Relaxed structures from a DFT study of interstitial H at the C core of the basal 90° Shockley partial in SiC (P63mc)

They can include metastable forms and reference structures, such as a clean host or a free molecule. Learned potentials proposed many of the starting structures, and made any amorphous part.

The defect in the dipole's cell (C448HSi448, charge +1, net moment 2 μB), relaxed in r2SCAN:
897
Lattice="19.5527 -20.1928 -1.5565 17.7566 20.1928 1.5522 0 0 12.3107" pbc="T T T"
Si 8.98 -2.372 -0.158
C 17.569 -17.965 -0.021
Si 19.364 -17.341 -0.019
C 19.45 -15.449 -0.018
Si 15.938 -14.793 -0.016
Si 21.24 -14.823 -0.019
C 15.969 -12.905 -0.014
C 21.281 -12.921 -0.017
Si 14.206 -12.273 -0.013
Si 19.511 -12.287 -0.016
Si 24.851 -12.313 -0.021
C 14.206 -10.402 -0.011
C 19.521 -10.396 -0.012
C 24.865 -10.401 -0.015
Si 12.431 -9.79 -0.013
Si 17.744 -9.766 -0.011
Si 23.084 -9.758 -0.013
Si 28.432 -9.767 -0.016
C 12.417 -7.92 -0.016
C 17.724 -7.874 -0.007
C 23.077 -7.846 -0.009
C 28.441 -7.835 -0.01
Si 8.882 -7.338 -0.026
Si 14.176 -7.285 -0.008
Si 19.492 -7.242 -0.007
Si 24.858 -7.203 -0.009
Si 30.233 -7.212 -0.018
C 8.887 -5.483 -0.046
C 14.14 -5.409 -0.003
C 19.442 -5.352 -0.004
C 24.831 -5.288 -0.003
C 30.258 -5.292 -0.023
Si 10.65 -4.886 -0.007
Si 5.4 -4.808 -0.029
Si 15.883 -4.75 -0.001
Si 21.205 -4.709 -0.006
Si 32.078 -4.695 -0.015
Si 26.619 -4.627 0.028
C 10.658 -3.056 0.012
C 5.467 -2.931 -0.036
C 15.789 -2.859 0.006
C 21.094 -2.812 -0.008
C 32.156 -2.786 -0.021
Si 14.007 -2.257 0.01
Si 3.759 -2.239 -0.018
Si 19.273 -2.199 0
Si 24.65 -2.124 0.012
Si 30.372 -2.116 -0.032
C 13.817 -0.369 0.029
C 3.919 -0.341 -0.01
C 19.068 -0.313 0.004
C 35.988 -0.305 -0.015
C 26.567 -2.687 0.085
Si 12.03 0.226 0.07
Si 27.182 0.546 0.353
Si 9.499 0.208 1.257
C 8.073 -2.953 1.409
Si 25.07 0.539 1.419
C 8.959 2.076 1.431
C 20.221 -17.98 1.523
Si 22.032 -17.362 1.524
C 22.114 -15.466 1.521
C 16.802 -15.432 1.521
Si 23.916 -14.851 1.516
Si 18.582 -14.807 1.52
C 13.324 -12.882 1.526
C 18.621 -12.912 1.522
C 23.951 -12.94 1.519
Si 16.856 -12.28 1.524
Si 22.177 -12.296 1.521
C 11.549 -10.409 1.528
C 16.861 -10.398 1.527
C 22.191 -10.395 1.525
C 27.539 -10.413 1.522
Si 9.773 -9.802 1.525
Si 15.086 -9.776 1.528
Si 20.409 -9.763 1.527
Si 25.76 -9.759 1.524
C 9.767 -7.938 1.515
C 15.067 -7.894 1.53
C 20.393 -7.862 1.531
C 25.762 -7.835 1.529
Si 11.537 -7.33 1.528
Si 16.828 -7.257 1.532
Si 22.169 -7.228 1.53
Si 27.548 -7.195 1.533
C 11.523 -5.475 1.532
C 6.26 -5.437 1.513
C 16.779 -5.372 1.537
C 22.122 -5.332 1.533
C 27.556 -5.271 1.544
Si 8.03 -4.837 1.474
Si 13.255 -4.794 1.536
Si 18.532 -4.727 1.536
Si 23.894 -4.68 1.534
Si 29.382 -4.663 1.53
C 2.878 -2.866 1.529
C 13.195 -2.905 1.549
C 18.423 -2.833 1.54
C 23.782 -2.783 1.536
C 29.45 -2.761 1.53
Si 6.338 -2.331 1.497
Si 11.429 -2.326 1.541
Si 16.62 -2.218 1.549
Si 21.944 -2.178 1.535
Si 33.109 -2.178 1.522
C 6.385 -0.473 1.529
C 1.314 -0.317 1.539
C 21.704 -0.293 1.533
C 33.342 -0.283 1.499
H 7.438 -0.201 1.525
Si 3.115 0.302 1.544
Si 19.9 0.33 1.545
Si 35.15 0.338 1.519
Si 29.925 0.402 1.515
C 3.338 2.193 1.535
C 19.73 2.221 1.546
Si 5.168 2.799 1.527
Si 10.753 2.751 1.528
Si 21.469 2.87 1.543
Si 31.856 2.899 1.538
C 5.241 4.699 1.529
C 10.685 4.652 1.537
C 16.07 4.711 1.547
C 21.398 4.752 1.546
C 31.918 4.781 1.539
Si 7.052 5.3 1.512
Si 12.469 5.311 1.545
Si 17.838 5.356 1.545
Si 28.425 5.464 1.546
C 7.075 7.224 1.529
C 12.442 7.222 1.543
C 17.799 7.251 1.544
C 23.119 7.286 1.547
C 28.425 7.325 1.542
Si 10.653 7.848 1.54
Si 16.012 7.869 1.544
Si 21.341 7.892 1.545
Si 26.65 7.922 1.548
C 10.657 9.768 1.542
C 16.006 9.764 1.544
C 21.329 9.769 1.542
C 26.643 9.781 1.54
Si 14.228 10.4 1.543
Si 19.557 10.398 1.542
Si 24.868 10.391 1.541
C 14.249 12.307 1.545
C 19.57 12.288 1.541
C 24.867 12.259 1.535
Si 16.038 12.928 1.543
Si 21.345 12.902 1.538
C 16.091 14.824 1.544
C 21.382 14.782 1.536
Si 17.887 15.449 1.542
C 17.993 17.347 1.544
Si 16.245 17.992 1.543
Si 27.657 -2.104 1.599
C 11.248 -0.433 1.593
C 16.406 -0.333 1.567
Si 14.582 0.281 1.595
C 14.386 2.174 1.56
C 30.08 2.29 1.553
C 24.915 2.385 1.552
Si 16.157 2.82 1.553
Si 26.662 3 1.597
C 26.665 4.849 1.571
Si 23.146 5.41 1.551
C 28.151 -0.242 1.716
C 8.866 -0.56 2.8
Si 8.885 -7.331 3.047
C 8.887 -5.468 3.027
Si 8.903 -2.388 2.971
Si 24.685 -2.126 3.045
C 30.794 -0.251 3.013
C 24.414 -0.24 3.003
Si 32.553 0.367 3.05
Si 7.942 2.709 2.989
C 7.954 4.634 3.033
C 17.565 -17.964 3.058
Si 19.359 -17.338 3.059
C 19.447 -15.447 3.059
Si 15.947 -14.779 3.062
Si 21.237 -14.821 3.057
C 15.975 -12.897 3.064
C 21.28 -12.92 3.06
Si 14.208 -12.275 3.067
Si 19.51 -12.287 3.062
Si 24.854 -12.314 3.056
C 14.208 -10.405 3.068
C 19.52 -10.396 3.066
C 24.867 -10.401 3.062
Si 12.434 -9.795 3.067
Si 17.743 -9.767 3.067
Si 23.085 -9.758 3.064
Si 28.432 -9.765 3.064
C 12.422 -7.929 3.065
C 17.722 -7.875 3.071
C 23.077 -7.846 3.068
C 28.441 -7.834 3.073
Si 14.178 -7.286 3.069
Si 19.491 -7.243 3.07
Si 24.859 -7.204 3.068
Si 30.233 -7.212 3.074
C 14.142 -5.41 3.074
C 19.44 -5.353 3.075
C 24.833 -5.291 3.069
C 30.26 -5.292 3.081
Si 10.646 -4.857 3.061
Si 5.411 -4.803 3.061
Si 15.882 -4.748 3.078
Si 21.203 -4.71 3.073
Si 32.084 -4.701 3.071
Si 26.621 -4.628 3.073
C 10.641 -2.99 3.075
C 5.497 -2.922 3.062
C 15.784 -2.856 3.087
C 21.088 -2.816 3.074
C 32.173 -2.802 3.074
C 26.573 -2.691 3.074
Si 13.994 -2.252 3.1
Si 3.778 -2.24 3.07
Si 19.271 -2.201 3.08
Si 30.403 -2.122 3.067
C 3.948 -0.343 3.093
C 19.059 -0.315 3.079
C 35.984 -0.302 3.068
Si 0.487 0.322 3.083
Si 5.745 0.256 3.099
Si 17.256 0.311 3.095
Si 22.553 0.363 3.053
C 6.064 2.138 3.05
C 11.663 2.112 3.103
C 17.076 2.204 3.089
C 22.358 2.249 3.083
C 32.702 2.256 3.072
C 27.524 2.377 3.143
Si 13.455 2.777 3.1
Si 18.828 2.845 3.083
Si 24.07 2.936 3.102
Si 34.481 2.874 3.07
Si 29.276 3.003 3.087
C 13.377 4.677 3.086
C 18.743 4.731 3.083
C 24.032 4.804 3.1
C 29.297 4.851 3.08
Si 9.758 5.274 3.072
Si 15.157 5.333 3.086
Si 20.5 5.378 3.084
Si 31.069 5.44 3.078
Si 25.781 5.451 3.105
C 9.757 7.203 3.078
C 15.122 7.237 3.084
C 20.464 7.265 3.083
C 25.77 7.315 3.09
Si 7.977 7.858 3.071
Si 13.332 7.857 3.084
Si 18.683 7.88 3.082
Si 23.994 7.91 3.085
Si 29.31 7.923 3.082
C 13.331 9.765 3.083
C 18.672 9.767 3.081
C 23.984 9.776 3.08
Si 11.552 10.414 3.081
Si 16.898 10.399 3.082
Si 22.212 10.398 3.08
C 11.567 12.34 3.084
C 16.917 12.298 3.082
C 22.219 12.279 3.077
Si 13.365 12.947 3.082
Si 18.698 12.92 3.08
Si 23.994 12.883 3.073
C 13.407 14.85 3.082
C 18.749 14.81 3.08
Si 20.535 15.431 3.078
Si 15.218 15.465 3.082
C 15.319 17.365 3.082
Si 18.899 17.979 3.085
C 13.72 -0.371 3.159
Si 11.839 0.209 3.215
Si 27.861 0.57 3.427
Si 8.431 0.224 4.397
C 8.082 -3.006 4.526
Si 29.976 0.543 4.484
C 8.804 2.093 4.535
C 20.22 -17.976 4.595
Si 22.03 -17.356 4.595
C 22.113 -15.462 4.594
C 16.799 -15.433 4.6
Si 18.58 -14.806 4.599
Si 23.915 -14.848 4.59
C 13.322 -12.888 4.605
C 18.62 -12.912 4.601
C 23.951 -12.938 4.594
Si 16.856 -12.279 4.604
Si 22.177 -12.295 4.598
C 11.55 -10.409 4.605
C 16.86 -10.397 4.607
C 22.191 -10.394 4.602
C 27.538 -10.412 4.6
Si 9.774 -9.804 4.6
Si 15.086 -9.775 4.607
Si 20.409 -9.761 4.605
Si 25.76 -9.757 4.602
C 9.768 -7.942 4.587
C 15.066 -7.892 4.61
C 20.395 -7.86 4.608
C 25.761 -7.832 4.607
Si 11.535 -7.33 4.599
Si 16.827 -7.257 4.611
Si 22.171 -7.225 4.608
Si 27.543 -7.185 4.612
C 6.263 -5.453 4.593
C 11.521 -5.472 4.6
C 16.778 -5.372 4.616
C 22.129 -5.326 4.61
C 27.534 -5.248 4.623
Si 8.031 -4.865 4.57
Si 13.258 -4.803 4.616
Si 18.531 -4.728 4.615
Si 23.905 -4.673 4.607
Si 29.337 -4.614 4.607
C 2.886 -2.862 4.61
C 13.201 -2.922 4.632
C 18.421 -2.834 4.619
C 23.816 -2.767 4.601
C 29.333 -2.635 4.602
Si 6.399 -2.288 4.589
Si 16.621 -2.219 4.627
Si 21.956 -2.176 4.606
Si 33.12 -2.178 4.603
C 6.628 -0.39 4.626
C 1.343 -0.316 4.629
C 16.419 -0.332 4.635
C 21.707 -0.293 4.587
C 33.345 -0.283 4.6
Si 3.166 0.301 4.647
Si 19.899 0.33 4.609
Si 35.148 0.339 4.608
Si 25.117 0.394 4.595
C 3.36 2.191 4.62
C 14.403 2.178 4.634
C 19.725 2.221 4.621
C 24.959 2.287 4.631
C 30.133 2.388 4.618
Si 10.69 2.686 4.617
Si 5.199 2.784 4.615
Si 16.165 2.824 4.628
Si 21.464 2.87 4.62
Si 31.888 2.94 4.613
C 10.658 4.619 4.619
C 5.252 4.688 4.61
C 16.074 4.713 4.624
C 21.395 4.753 4.622
C 26.662 4.836 4.646
C 31.936 4.809 4.615
Si 7.062 5.291 4.592
Si 12.454 5.294 4.622
Si 17.841 5.358 4.623
Si 23.14 5.421 4.627
Si 28.425 5.453 4.629
C 7.079 7.219 4.606
C 12.436 7.214 4.621
C 17.8 7.252 4.621
C 23.116 7.294 4.624
C 28.425 7.318 4.622
Si 10.652 7.851 4.617
Si 16.013 7.87 4.621
Si 21.339 7.895 4.622
Si 26.651 7.92 4.626
C 10.657 9.77 4.619
C 16.007 9.765 4.62
C 21.328 9.772 4.619
C 26.644 9.779 4.617
Si 14.229 10.402 4.62
Si 19.557 10.4 4.62
Si 24.869 10.392 4.617
C 14.249 12.31 4.621
C 19.572 12.29 4.619
C 24.869 12.263 4.611
Si 16.039 12.929 4.62
Si 21.348 12.905 4.617
C 16.091 14.825 4.62
C 21.39 14.787 4.616
Si 17.888 15.451 4.62
C 17.994 17.35 4.624
Si 16.244 17.993 4.623
Si 11.434 -2.379 4.653
Si 27.385 -2.075 4.666
Si 14.609 0.284 4.657
Si 26.666 2.981 4.671
C 26.896 -0.235 4.78
C 11.043 -0.55 4.882
C 9.503 -0.555 5.637
Si 8.987 -2.388 6.013
C 17.567 -17.964 6.132
Si 19.36 -17.338 6.132
C 19.448 -15.446 6.136
Si 15.937 -14.792 6.139
Si 21.238 -14.82 6.134
C 15.969 -12.904 6.141
C 21.28 -12.918 6.137
Si 14.206 -12.273 6.143
Si 19.51 -12.286 6.139
Si 24.851 -12.31 6.133
C 14.206 -10.403 6.145
C 19.521 -10.395 6.143
C 24.865 -10.399 6.139
Si 12.431 -9.791 6.145
Si 17.743 -9.765 6.145
Si 23.084 -9.757 6.142
Si 28.432 -9.766 6.14
C 12.416 -7.921 6.145
C 17.723 -7.873 6.148
C 23.077 -7.846 6.146
C 28.441 -7.835 6.146
Si 8.886 -7.353 6.126
Si 19.492 -7.242 6.148
Si 24.858 -7.203 6.146
Si 30.233 -7.212 6.137
C 8.895 -5.506 6.104
C 30.257 -5.292 6.132
Si 5.413 -4.804 6.129
Si 21.205 -4.709 6.149
Si 32.078 -4.695 6.14
C 5.5 -2.915 6.122
C 21.094 -2.811 6.148
C 32.155 -2.786 6.133
Si 3.793 -2.236 6.149
Si 30.371 -2.116 6.123
C 24.256 -0.261 6.107
C 35.993 -0.304 6.141
C 30.633 -0.22 6.077
Si 22.497 0.357 6.135
Si 32.492 0.374 6.119
C 32.69 2.257 6.149
Si 7.956 2.729 6.109
Si 34.476 2.872 6.149
C 7.957 4.647 6.134
Si 7.977 7.859 6.148
Si 14.175 -7.284 6.15
C 14.138 -5.409 6.158
C 19.441 -5.351 6.152
C 24.831 -5.288 6.152
Si 10.652 -4.894 6.15
Si 15.882 -4.75 6.157
Si 26.619 -4.626 6.184
C 10.665 -3.065 6.171
C 15.787 -2.858 6.167
C 26.567 -2.687 6.241
Si 14.002 -2.256 6.175
Si 19.273 -2.199 6.155
Si 24.65 -2.124 6.167
C 13.801 -0.368 6.201
C 4.058 -0.343 6.197
C 19.067 -0.313 6.159
Si 5.944 0.244 6.238
Si 0.486 0.325 6.153
Si 17.251 0.311 6.175
C 6.099 2.141 6.17
C 11.695 2.117 6.16
C 17.073 2.204 6.17
C 22.35 2.248 6.155
C 27.513 2.357 6.221
Si 13.47 2.792 6.165
Si 18.828 2.843 6.164
Si 24.066 2.939 6.153
Si 29.267 2.956 6.173
C 13.384 4.686 6.162
C 18.743 4.73 6.162
C 24.03 4.805 6.159
C 29.292 4.823 6.166
Si 9.76 5.282 6.152
Si 15.161 5.338 6.161
Si 20.501 5.377 6.162
Si 25.782 5.449 6.178
Si 31.062 5.429 6.157
C 9.758 7.209 6.155
C 15.124 7.239 6.16
C 20.464 7.265 6.161
C 25.77 7.313 6.167
Si 13.334 7.857 6.158
Si 18.683 7.881 6.16
Si 23.994 7.909 6.162
Si 29.31 7.924 6.159
C 13.333 9.764 6.158
C 18.672 9.767 6.159
C 23.984 9.775 6.156
Si 11.554 10.41 6.159
Si 16.898 10.399 6.159
Si 22.212 10.396 6.157
C 11.573 12.329 6.162
C 16.917 12.298 6.159
C 22.219 12.276 6.154
Si 13.367 12.945 6.162
Si 18.699 12.92 6.158
Si 23.993 12.874 6.151
C 13.413 14.846 6.163
C 18.751 14.811 6.158
Si 20.538 15.434 6.156
Si 15.221 15.464 6.161
C 15.325 17.363 6.162
Si 18.906 17.981 6.165
Si 12.005 0.223 6.259
Si 27.182 0.546 6.508
Si 9.431 0.204 7.42
C 8.074 -3.032 7.542
Si 8.032 -4.879 7.624
Si 25.069 0.539 7.574
C 8.971 2.096 7.591
C 20.215 -17.978 7.671
Si 22.025 -17.355 7.669
C 22.111 -15.461 7.671
C 16.801 -15.432 7.677
Si 18.581 -14.806 7.675
Si 23.913 -14.846 7.666
C 13.325 -12.882 7.682
C 18.621 -12.911 7.678
C 23.95 -12.936 7.672
Si 16.856 -12.28 7.679
Si 22.176 -12.294 7.676
C 11.549 -10.41 7.685
C 16.861 -10.398 7.682
C 22.19 -10.394 7.68
C 27.539 -10.412 7.678
Si 9.773 -9.804 7.682
Si 15.086 -9.776 7.684
Si 20.409 -9.762 7.682
Si 25.76 -9.758 7.679
C 9.767 -7.941 7.673
C 15.067 -7.894 7.687
C 20.393 -7.862 7.686
C 25.762 -7.834 7.684
Si 11.533 -7.326 7.689
Si 16.828 -7.257 7.688
Si 22.169 -7.228 7.685
Si 27.548 -7.194 7.689
C 6.257 -5.453 7.668
C 11.515 -5.467 7.698
C 16.779 -5.372 7.694
C 22.123 -5.331 7.688
C 27.556 -5.271 7.7
Si 13.248 -4.789 7.696
Si 18.532 -4.727 7.692
Si 23.894 -4.68 7.689
Si 29.382 -4.663 7.685
C 2.884 -2.869 7.679
C 13.179 -2.899 7.713
C 18.423 -2.833 7.696
C 23.782 -2.782 7.691
C 29.449 -2.761 7.685
Si 6.377 -2.355 7.675
Si 11.408 -2.313 7.706
Si 16.62 -2.217 7.706
Si 21.945 -2.178 7.69
Si 33.107 -2.178 7.676
C 1.332 -0.316 7.686
C 16.407 -0.331 7.724
C 21.705 -0.293 7.688
C 33.339 -0.282 7.652
Si 3.145 0.304 7.694
Si 19.901 0.33 7.699
Si 35.145 0.339 7.669
Si 29.924 0.402 7.67
C 3.344 2.196 7.688
C 14.389 2.177 7.717
C 19.73 2.222 7.701
C 30.079 2.29 7.708
C 24.915 2.385 7.707
Si 5.176 2.797 7.684
Si 10.756 2.757 7.686
Si 16.158 2.822 7.708
Si 21.47 2.87 7.698
Si 31.856 2.899 7.693
C 5.244 4.699 7.683
C 10.689 4.659 7.694
C 16.071 4.713 7.702
C 21.398 4.752 7.701
C 26.665 4.849 7.726
C 31.918 4.781 7.694
Si 7.053 5.308 7.668
Si 12.471 5.314 7.701
Si 17.839 5.357 7.701
Si 23.146 5.409 7.706
Si 28.425 5.463 7.701
C 7.075 7.229 7.684
C 12.444 7.225 7.699
C 17.799 7.252 7.699
C 23.12 7.286 7.702
C 28.425 7.324 7.698
Si 10.654 7.851 7.696
Si 16.013 7.87 7.7
Si 21.342 7.892 7.699
Si 26.651 7.921 7.703
C 10.657 9.77 7.698
C 16.006 9.765 7.699
C 21.329 9.769 7.696
C 26.644 9.78 7.695
Si 14.228 10.4 7.699
Si 19.558 10.399 7.697
Si 24.867 10.388 7.695
C 14.25 12.308 7.7
C 19.572 12.29 7.696
C 24.867 12.255 7.689
Si 16.039 12.928 7.699
Si 21.349 12.904 7.694
C 16.092 14.824 7.699
C 21.392 14.786 7.691
Si 17.888 15.449 7.697
C 17.995 17.346 7.699
Si 16.247 17.993 7.699
Si 27.656 -2.104 7.754
C 11.183 -0.423 7.791
Si 14.584 0.285 7.753
Si 26.663 2.999 7.752
C 6.754 -0.52 7.891
C 28.15 -0.242 7.871
C 8.281 -0.53 8.66
Si 8.808 -2.358 9.084
Si 7.937 2.717 9.135
C 17.565 -17.965 9.212
Si 19.359 -17.34 9.212
C 19.447 -15.448 9.214
Si 15.948 -14.78 9.218
Si 21.237 -14.821 9.212
C 15.975 -12.897 9.22
C 21.28 -12.919 9.215
Si 14.208 -12.275 9.222
Si 19.51 -12.287 9.218
Si 24.853 -12.314 9.211
C 14.207 -10.405 9.223
C 19.52 -10.396 9.221
C 24.866 -10.401 9.217
Si 12.433 -9.794 9.223
Si 17.743 -9.767 9.223
Si 23.084 -9.758 9.22
Si 28.432 -9.766 9.22
C 12.421 -7.927 9.222
C 17.723 -7.875 9.226
C 23.078 -7.846 9.223
C 28.441 -7.835 9.228
Si 8.883 -7.336 9.207
Si 14.177 -7.284 9.225
Si 19.492 -7.243 9.226
Si 24.859 -7.204 9.223
Si 30.233 -7.212 9.229
C 8.879 -5.476 9.188
C 14.14 -5.408 9.229
C 19.441 -5.353 9.23
C 24.833 -5.291 9.225
C 30.259 -5.292 9.237
Si 5.407 -4.815 9.215
Si 10.621 -4.832 9.217
Si 15.88 -4.748 9.233
Si 21.204 -4.71 9.228
Si 32.084 -4.702 9.226
Si 26.621 -4.629 9.229
C 5.49 -2.937 9.217
C 10.577 -2.939 9.231
C 15.781 -2.854 9.243
C 21.09 -2.816 9.229
C 32.173 -2.802 9.228
C 26.573 -2.691 9.229
Si 3.776 -2.247 9.218
Si 19.273 -2.2 9.234
Si 24.685 -2.126 9.2
Si 30.403 -2.122 9.222
C 3.953 -0.347 9.235
C 19.063 -0.315 9.234
C 30.793 -0.251 9.169
C 35.976 -0.302 9.213
C 24.414 -0.24 9.159
Si 0.475 0.324 9.22
Si 17.261 0.312 9.248
Si 22.553 0.363 9.208
Si 32.552 0.367 9.204
C 6.057 2.135 9.207
C 17.078 2.205 9.244
C 22.358 2.249 9.238
C 32.701 2.256 9.227
Si 18.829 2.846 9.239
Si 34.48 2.874 9.224
Si 29.276 3.003 9.243
C 7.95 4.64 9.187
C 13.379 4.68 9.242
C 18.744 4.732 9.239
C 29.298 4.851 9.236
Si 9.756 5.276 9.226
Si 15.158 5.335 9.242
Si 20.501 5.378 9.239
Si 31.069 5.439 9.234
C 9.757 7.205 9.233
C 15.123 7.238 9.239
C 20.464 7.265 9.238
C 25.77 7.315 9.246
Si 7.976 7.859 9.227
Si 13.333 7.858 9.239
Si 18.683 7.88 9.237
Si 23.994 7.909 9.241
Si 29.31 7.922 9.238
C 13.331 9.765 9.239
C 18.672 9.767 9.236
C 23.984 9.774 9.235
Si 11.552 10.414 9.237
Si 16.898 10.399 9.237
Si 22.211 10.394 9.235
C 11.567 12.34 9.239
C 16.917 12.298 9.237
C 22.217 12.273 9.232
Si 13.364 12.947 9.237
Si 18.699 12.919 9.235
Si 23.99 12.872 9.227
C 13.407 14.85 9.237
C 18.751 14.809 9.234
Si 20.537 15.429 9.231
Si 15.217 15.464 9.236
C 15.316 17.365 9.234
Si 18.905 17.979 9.235
Si 13.99 -2.249 9.255
C 13.72 -0.366 9.313
Si 5.754 0.243 9.265
C 11.668 2.12 9.259
C 27.524 2.376 9.299
Si 13.458 2.782 9.256
Si 24.07 2.936 9.258
C 24.032 4.804 9.255
Si 25.782 5.451 9.26
Si 11.841 0.221 9.372
Si 27.861 0.57 9.583
Si 8.318 0.212 10.484
Si 29.977 0.543 10.64
C 20.217 -17.979 10.75
Si 22.025 -17.358 10.749
C 22.112 -15.463 10.749
Si 23.913 -14.848 10.745
C 23.95 -12.938 10.749
C 9.766 -7.937 10.748
C 6.256 -5.458 10.75
C 11.512 -5.458 10.749
Si 8.019 -4.857 10.722
C 8.053 -2.993 10.677
C 21.708 -0.293 10.742
C 8.785 2.076 10.671
Si 7.058 5.289 10.746
C 16.8 -15.434 10.756
Si 18.581 -14.808 10.755
C 13.321 -12.888 10.761
C 18.621 -12.913 10.757
Si 16.856 -12.28 10.759
Si 22.176 -12.295 10.754
C 11.549 -10.409 10.76
C 16.861 -10.398 10.762
C 22.191 -10.395 10.758
C 27.538 -10.414 10.755
Si 9.773 -9.801 10.758
Si 15.086 -9.775 10.762
Si 20.41 -9.761 10.76
Si 25.76 -9.759 10.757
C 15.067 -7.893 10.764
C 20.395 -7.861 10.764
C 25.761 -7.833 10.762
Si 11.531 -7.321 10.752
Si 16.828 -7.257 10.765
Si 22.171 -7.225 10.763
Si 27.543 -7.186 10.767
C 16.779 -5.373 10.77
C 22.129 -5.326 10.766
C 27.534 -5.248 10.779
Si 13.254 -4.799 10.768
Si 18.532 -4.728 10.769
Si 23.905 -4.673 10.763
Si 29.337 -4.614 10.762
C 2.871 -2.869 10.754
C 13.189 -2.919 10.781
C 18.423 -2.834 10.773
C 23.816 -2.767 10.756
C 29.333 -2.635 10.758
Si 11.419 -2.366 10.8
Si 6.361 -2.295 10.757
Si 16.624 -2.218 10.779
Si 21.956 -2.176 10.762
Si 33.12 -2.178 10.758
Si 27.385 -2.076 10.822
C 6.548 -0.398 10.815
C 1.306 -0.317 10.76
C 16.427 -0.331 10.786
C 33.344 -0.284 10.755
Si 3.104 0.304 10.764
Si 14.621 0.287 10.804
Si 19.9 0.33 10.765
Si 35.147 0.338 10.76
Si 25.117 0.394 10.751
C 3.341 2.194 10.762
C 14.406 2.18 10.789
C 19.726 2.221 10.777
C 24.959 2.287 10.787
C 30.133 2.388 10.774
Si 10.682 2.68 10.767
Si 5.179 2.798 10.756
Si 16.167 2.826 10.783
Si 21.464 2.87 10.775
Si 31.889 2.94 10.769
Si 26.666 2.981 10.826
C 10.652 4.614 10.773
C 5.244 4.696 10.758
C 16.075 4.715 10.779
C 21.396 4.753 10.778
C 26.662 4.836 10.802
C 31.936 4.808 10.771
Si 12.451 5.292 10.777
Si 17.842 5.358 10.778
Si 23.14 5.421 10.783
Si 28.425 5.453 10.784
C 7.078 7.218 10.762
C 12.434 7.212 10.776
C 17.801 7.253 10.777
C 23.116 7.293 10.78
C 28.425 7.317 10.778
Si 10.65 7.849 10.773
Si 16.014 7.87 10.777
Si 21.339 7.894 10.777
Si 26.651 7.92 10.782
C 10.656 9.769 10.775
C 16.007 9.765 10.776
C 21.328 9.77 10.774
C 26.644 9.779 10.774
Si 14.229 10.402 10.776
Si 19.556 10.398 10.775
Si 24.868 10.39 10.773
C 14.249 12.31 10.776
C 19.57 12.288 10.774
C 24.868 12.259 10.767
Si 16.038 12.929 10.775
Si 21.345 12.9 10.771
C 16.09 14.824 10.774
C 21.386 14.78 10.769
Si 17.886 15.449 10.772
C 17.99 17.348 10.771
Si 16.241 17.993 10.772
C 26.895 -0.235 10.936
C 11.033 -0.536 11.012
C 9.485 -0.549 11.707
C 30.635 -0.221 12.233
C 24.255 -0.261 12.262
Si 0.477 0.322 12.306
Si 5.715 0.269 12.305
Si 17.252 0.311 12.33
Si 22.497 0.357 12.291
Si 32.495 0.373 12.276
C 6.051 2.147 12.305
C 11.694 2.116 12.309
C 17.074 2.203 12.325
C 22.35 2.248 12.311
C 32.692 2.257 12.305
Si 7.931 2.701 12.252
Si 13.47 2.793 12.318
Si 18.828 2.843 12.319
Si 24.066 2.939 12.309
Si 34.478 2.87 12.306
Si 29.268 2.955 12.328
C 7.948 4.63 12.287
C 13.383 4.686 12.317
C 18.743 4.73 12.318
C 24.03 4.805 12.315
C 29.292 4.822 12.321
Si 9.753 5.272 12.306
Si 15.161 5.338 12.316
Si 20.501 5.376 12.317
Si 25.781 5.449 12.334
Si 31.062 5.429 12.312
C 9.756 7.203 12.311
C 15.124 7.239 12.315
C 20.464 7.264 12.316
C 25.77 7.313 12.322
Si 7.976 7.857 12.304
Si 13.333 7.856 12.313
Si 18.683 7.88 12.316
Si 23.994 7.909 12.318
Si 29.31 7.924 12.315
C 13.333 9.762 12.314
C 18.672 9.766 12.315
C 23.984 9.775 12.313
Si 11.554 10.409 12.314
Si 16.897 10.399 12.315
Si 22.211 10.395 12.313
C 11.573 12.329 12.317
C 16.916 12.297 12.314
C 22.217 12.273 12.31
Si 13.367 12.944 12.317
Si 18.697 12.918 12.313
Si 23.991 12.871 12.306
C 13.413 14.846 12.318
C 18.746 14.808 12.312
Si 20.531 15.429 12.308
Si 15.221 15.463 12.315
C 15.325 17.363 12.315
Si 18.894 17.979 12.31
C 27.513 2.357 12.377
